Relaxed structures: LiGeBiTe3

Films of LiGeBiTe3 with (11-20) faces were cut to different thicknesses. Each has the bulk's composition, and bare surfaces. Indices refer to the conventional cell of the ordered crystal (P3m1). The in-plane lattice was held at the bulk's, and all atoms relaxed.

The (11-20) surface of LiGeBiTe3 (P3m1), 4.3 Å film, relaxed in HSE06 (VASP):
12
Lattice="10.7132 0 0 0 7.4539 0 0 0 15.1311" pbc="T T F"
Te 8.84 5.842 6.392
Te 1.982 1.542 6.531
Te 5.236 3.623 6.597
Bi 7.119 1.092 6.717
Ge 3.357 6.55 6.656
Li 0.025 3.712 7.331
Li 0.025 7.439 7.801
Bi 7.119 4.819 8.414
Ge 3.357 2.823 8.475
Te 5.236 7.35 8.534
Te 1.982 5.269 8.601
Te 8.84 2.115 8.739

The (11-20) surface of LiGeBiTe3 (P3m1), 4.3 Å film, relaxed in PBEsol (GPAW):
12
Lattice="10.5289 0 0 0 7.3826 0 0 0 15.1311" pbc="T T F"
Te 8.706 5.805 6.343
Te 1.942 1.534 6.434
Te 5.101 3.62 6.589
Bi 7.015 1.102 6.732
Ge 3.277 6.437 6.682
Li 0.061 3.65 7.334
Li 0.061 7.341 7.797
Ge 3.277 2.745 8.449
Bi 7.015 4.794 8.399
Te 5.101 7.311 8.542
Te 1.942 5.225 8.698
Te 8.706 2.114 8.788

The (11-20) surface of LiGeBiTe3 (P3m1), 4.3 Å film, relaxed in r2SCAN (VASP):
12
Lattice="10.7772 0 0 0 7.4828 0 0 0 15.1311" pbc="T T F"
Te 8.907 5.852 6.366
Te 1.987 1.55 6.528
Te 5.271 3.626 6.59
Bi 7.173 1.101 6.728
Ge 3.368 6.595 6.662
Li 0.011 3.724 7.338
Li 0.011 7.466 7.793
Bi 7.173 4.842 8.403
Ge 3.368 2.854 8.469
Te 5.271 7.367 8.542
Te 1.987 5.292 8.603
Te 8.907 2.111 8.765

The (11-20) surface of LiGeBiTe3 (P3m1), 6.4 Å film, relaxed in HSE06 (VASP):
18
Lattice="10.7132 0 0 0 7.4539 0 0 0 17.2622" pbc="T T F"
Te 9.135 5.951 6.447
Bi 6.897 1.347 6.455
Te 5.254 3.6 6.491
Ge 3.176 6.638 6.682
Te 1.726 1.257 6.778
Li 0.056 3.87 6.889
Te 8.786 2.155 8.631
Ge 3.688 2.607 8.631
Te 2.071 4.949 8.631
Bi 7.507 4.936 8.631
Li 10.577 7.14 8.631
Te 5.277 7.427 8.631
Li 0.056 3.87 10.373
Te 1.726 1.257 10.484
Ge 3.176 6.638 10.58
Bi 6.897 1.347 10.807
Te 5.254 3.6 10.771
Te 9.135 5.951 10.816

The (11-20) surface of LiGeBiTe3 (P3m1), 6.4 Å film, relaxed in PBEsol (GPAW):
18
Lattice="10.5289 0 0 0 7.3826 0 0 0 17.2622" pbc="T T F"
Te 8.922 6.006 6.447
Bi 6.863 1.288 6.452
Te 5.173 3.586 6.533
Ge 3.148 6.505 6.691
Te 1.696 1.235 6.83
Li 10.527 3.848 6.851
Te 8.735 2.154 8.631
Ge 3.635 2.559 8.631
Te 1.993 4.875 8.631
Bi 7.286 4.876 8.631
Li 10.426 7.077 8.631
Te 5.163 7.347 8.631
Te 1.696 1.235 10.432
Li 10.527 3.848 10.411
Ge 3.148 6.505 10.571
Te 5.173 3.586 10.729
Bi 6.863 1.288 10.81
Te 8.922 6.006 10.815

The (11-20) surface of LiGeBiTe3 (P3m1), 6.4 Å film, relaxed in r2SCAN (VASP):
18
Lattice="10.7772 0 0 0 7.4828 0 0 0 17.2622" pbc="T T F"
Bi 6.947 1.34 6.442
Te 9.184 5.97 6.431
Te 5.291 3.606 6.481
Ge 3.191 6.677 6.675
Te 1.728 1.265 6.777
Li 0.066 3.882 6.863
Te 8.853 2.169 8.631
Ge 3.718 2.642 8.631
Te 2.081 4.979 8.631
Bi 7.544 4.954 8.631
Li 10.636 7.157 8.631
Te 5.287 7.448 8.631
Li 0.066 3.882 10.4
Te 1.728 1.265 10.486
Ge 3.191 6.677 10.587
Bi 6.947 1.34 10.82
Te 5.291 3.606 10.781
Te 9.184 5.97 10.831

The (11-20) surface of LiGeBiTe3 (P3m1), 8.5 Å film, relaxed in HSE06 (VASP):
24
Lattice="10.7132 0 0 0 7.4539 0 0 0 19.3933" pbc="T T F"
Te 8.937 5.942 6.169
Te 5.263 3.643 6.288
Te 1.907 1.393 6.371
Bi 7.034 1.182 6.548
Ge 3.342 6.488 6.621
Li 10.699 3.83 7.01
Li 10.711 7.4 7.74
Ge 3.39 2.705 8.223
Bi 7.163 4.886 8.179
Te 8.898 2.205 8.497
Te 1.935 5.122 8.493
Te 5.264 7.381 8.482
Te 1.935 1.395 10.9
Te 5.264 3.654 10.911
Te 8.898 5.932 10.897
Bi 7.163 1.159 11.214
Ge 3.39 6.431 11.171
Li 10.711 3.673 11.654
Li 10.699 0.103 12.383
Ge 3.342 2.762 12.772
Bi 7.034 4.909 12.846
Te 1.907 5.12 13.022
Te 5.263 7.37 13.106
Te 8.937 2.215 13.224

The (11-20) surface of LiGeBiTe3 (P3m1), 8.5 Å film, relaxed in PBEsol (GPAW):
24
Lattice="10.5289 0 0 0 7.3826 0 0 0 19.3933" pbc="T T F"
Te 5.128 3.657 6.343
Te 8.848 6.002 6.25
Te 1.845 1.328 6.393
Bi 6.898 1.176 6.665
Ge 3.268 6.351 6.806
Li 0.035 3.757 6.971
Li 0.069 7.31 7.984
Bi 7.051 4.884 8.238
Ge 3.327 2.599 8.271
Te 8.791 2.258 8.581
Te 1.835 5.002 8.693
Te 5.11 7.355 8.664
Te 1.835 1.31 10.7
Te 5.11 3.664 10.729
Te 8.791 5.949 10.812
Ge 3.327 6.29 11.123
Bi 7.051 1.193 11.156
Li 0.069 3.618 11.41
Li 0.035 0.066 12.422
Ge 3.268 2.66 12.587
Bi 6.898 4.868 12.728
Te 1.845 5.019 13.001
Te 8.848 2.311 13.143
Te 5.128 7.348 13.05

The (11-20) surface of LiGeBiTe3 (P3m1), 8.5 Å film, relaxed in r2SCAN (VASP):
24
Lattice="10.7772 0 0 0 7.4828 0 0 0 19.3933" pbc="T T F"
Te 8.998 5.959 6.157
Te 5.296 3.645 6.275
Te 1.906 1.405 6.365
Bi 7.082 1.174 6.542
Ge 3.352 6.537 6.619
Li 10.769 3.846 6.999
Li 0.001 7.415 7.744
Ge 3.404 2.734 8.205
Bi 7.21 4.903 8.182
Te 8.96 2.21 8.504
Te 1.942 5.148 8.489
Te 5.291 7.403 8.488
Te 1.942 1.406 10.904
Te 5.291 3.662 10.905
Te 8.96 5.952 10.889
Bi 7.21 1.161 11.211
Ge 3.404 6.475 11.189
Li 0.001 3.674 11.649
Li 10.769 0.105 12.394
Ge 3.352 2.796 12.774
Bi 7.082 4.916 12.851
Te 1.906 5.146 13.029
Te 5.296 7.386 13.118
Te 8.998 2.218 13.237
